Relaxed structures: Pm-3m NiAl(110) on I41md TaAs(001)

6 cells of NiAl(110) on 6 of TaAs(001), with [1-11] along [1-10]; the film is strained by +4.2% and −1.8% in the plane and −0.8% along its normal. The learned potential PET-MAD placed the film on the substrate, for up to three pairs of terminations. DFT then relaxed up to 6 Å on each side of the interface, with the rest of the substrate held and the rest of the film rigid, and the same atoms of each slab alone.

The interface (36 Al, 24 As, 36 Ni and 24 Ta atoms), relaxed in r2SCAN+rVV10:
120
Lattice="3.4374 3.4374 0 -10.3123 10.3123 0 0 0 35.84" pbc="T T F"
As 0.003 1.709 6.953
As -3.434 5.146 6.953
As 0.003 5.146 6.953
As -6.872 8.584 6.953
As -3.434 8.584 6.953
As -6.872 12.021 6.953
Ta -1.712 3.426 7.911
Ta 1.725 3.426 7.911
Ta -5.15 6.864 7.911
Ta -1.712 6.864 7.911
Ta -8.587 10.301 7.911
Ta -5.15 10.301 7.911
As -3.433 3.435 9.915
As 0.004 3.435 9.915
As -6.87 6.873 9.915
As -3.433 6.873 9.915
As -10.308 10.31 9.915
As -6.87 10.31 9.915
Ta -1.715 1.717 10.898
Ta -5.152 5.155 10.898
Ta -1.715 5.155 10.898
Ta -8.59 8.592 10.898
Ta -5.152 8.592 10.898
Ta -8.59 12.03 10.898
As -1.69 3.448 12.846
As -5.152 6.874 12.831
As -1.691 6.879 12.834
As -8.616 10.3 12.845
As -5.176 10.307 12.833
As 1.721 3.436 12.853
Ta 0.002 1.717 13.808
Ta -3.409 5.171 13.793
Ta 0.032 5.177 13.814
Ta -6.895 8.578 13.79
Ta -3.433 8.594 13.77
Ta -6.901 12.01 13.814
As -5.141 5.157 15.726
As -5.163 8.599 15.723
As -1.68 1.763 15.804
As -1.672 5.216 15.774
As -8.63 11.986 15.804
As -5.194 11.985 15.77
Ta -3.401 10.274 16.646
Ta 3.382 3.389 16.742
Ta -3.395 3.526 16.667
Ta 0.054 3.489 16.747
Ta -3.471 6.926 16.65
Ta -6.899 10.229 16.666
Al -0.023 1.706 18.928
Ni -3.958 4.619 18.908
Al 0.608 5.592 18.915
Al -2.195 6.261 18.92
Al -5.173 6.862 18.889
Ni -3.449 8.578 18.935
Ni -6.409 9.094 18.913
Al -4.719 10.874 18.915
Al -7.537 11.56 18.916
Ni 1.697 3.425 19.044
Ni -1.183 3.922 19.008
Ni -9.173 9.78 18.995
Al -2.623 4.274 20.935
Ni -0.878 5.97 20.93
Ni -3.741 6.579 20.905
Ni -6.615 7.137 20.906
Al -2.021 8.294 20.901
Al -4.896 8.859 20.898
Al -7.736 9.441 20.934
Ni -6.04 11.18 20.925
Ni 1.433 1.444 20.974
Ni -1.476 1.962 20.975
Al 3.15 3.157 20.964
Al 0.247 3.685 20.968
Ni -1.184 3.964 22.94
Ni -4.042 4.559 22.921
Al 0.527 5.703 22.945
Al -2.325 6.284 22.925
Al -5.178 6.859 22.921
Ni -3.459 8.578 22.911
Ni -6.313 9.157 22.92
Ni -9.171 9.754 22.939
Al -4.594 10.871 22.924
Al -7.444 11.452 22.944
Al -0.02 1.704 22.951
Ni 1.699 3.424 22.951
Ni 1.411 1.417 24.94
Ni -1.454 1.99 24.94
Al 3.13 3.136 24.931
Al 0.266 3.709 24.931
Al -2.599 4.282 24.931
Ni -0.881 6 24.94
Ni -3.745 6.573 24.94
Ni -6.61 7.146 24.94
Al -2.026 8.292 24.931
Al -4.891 8.865 24.931
Al -7.755 9.438 24.931
Ni -6.037 11.156 24.94
Al -0.02 1.703 26.941
Ni 1.698 3.422 26.889
Ni -1.167 3.995 26.889
Ni -4.032 4.568 26.889
Al 0.553 5.713 26.941
Al -2.312 6.286 26.941
Al -5.176 6.859 26.941
Ni -3.459 8.579 26.889
Ni -6.323 9.151 26.889
Ni -9.188 9.724 26.889
Al -4.603 10.869 26.941
Al -7.468 11.442 26.941
Ni 1.412 1.417 28.838
Ni -1.453 1.99 28.838
Ni -0.88 6 28.838
Ni -3.744 6.573 28.838
Ni -6.609 7.146 28.838
Ni -6.036 11.156 28.838
Al 3.132 3.135 28.977
Al 0.267 3.708 28.977
Al -2.598 4.281 28.977
Al -2.025 8.291 28.977
Al -4.889 8.864 28.977
Al -7.754 9.437 28.977

The strained slab of Pm-3m NiAl(110) alone (36 Al and 36 Ni atoms), relaxed in r2SCAN+rVV10:
72
Lattice="3.4374 3.4374 0 -10.3123 10.3123 0 0 0 24" pbc="T T F"
Al -0.018 1.707 6.93
Al 0.555 5.717 6.93
Al -2.31 6.291 6.93
Al -5.174 6.863 6.93
Al -4.601 10.874 6.93
Al -7.466 11.447 6.93
Ni 1.701 3.426 7.111
Ni -1.164 3.999 7.111
Ni -4.028 4.571 7.112
Ni -3.457 8.582 7.112
Ni -6.319 9.154 7.111
Ni -9.184 9.727 7.111
Ni 1.415 1.419 9.02
Ni -1.45 1.992 9.02
Al 3.133 3.139 8.995
Al 0.269 3.711 8.995
Al -2.596 4.284 8.996
Ni -0.877 6.003 9.02
Ni -3.742 6.575 9.021
Ni -6.606 7.149 9.02
Al -2.024 8.294 8.995
Al -4.888 8.867 8.996
Al -7.752 9.44 8.995
Ni -6.033 11.159 9.02
Al -0.018 1.706 11.003
Ni 1.701 3.425 10.988
Ni -1.163 3.997 10.988
Ni -4.028 4.57 10.988
Al 0.555 5.716 11.003
Al -2.309 6.289 11.003
Al -5.174 6.862 11.003
Ni -3.455 8.581 10.989
Ni -6.319 9.154 10.988
Ni -9.184 9.727 10.989
Al -4.601 10.873 11.003
Al -7.465 11.445 11.003
Ni 1.415 1.42 13.001
Ni -1.45 1.993 13.001
Al 3.134 3.138 12.992
Al 0.269 3.711 12.992
Al -2.595 4.284 12.992
Ni -0.877 6.003 13.001
Ni -3.742 6.576 13.001
Ni -6.606 7.149 13.001
Al -2.022 8.294 12.992
Al -4.887 8.867 12.992
Al -7.752 9.44 12.992
Ni -6.033 11.159 13.001
Al -0.016 1.705 15.002
Ni 1.701 3.425 14.95
Ni -1.163 3.998 14.95
Ni -4.028 4.571 14.95
Al 0.556 5.716 15.002
Al -2.308 6.289 15.002
Al -5.173 6.862 15.002
Ni -3.455 8.581 14.95
Ni -6.319 9.154 14.95
Ni -9.184 9.727 14.95
Al -4.6 10.872 15.002
Al -7.464 11.445 15.002
Ni 1.416 1.419 16.899
Ni -1.449 1.992 16.899
Ni -0.876 6.002 16.899
Ni -3.741 6.575 16.899
Ni -6.605 7.148 16.899
Ni -6.032 11.159 16.899
Al 3.135 3.138 17.038
Al 0.271 3.711 17.038
Al -2.594 4.284 17.038
Al -2.021 8.294 17.038
Al -4.885 8.867 17.038
Al -7.75 9.44 17.038
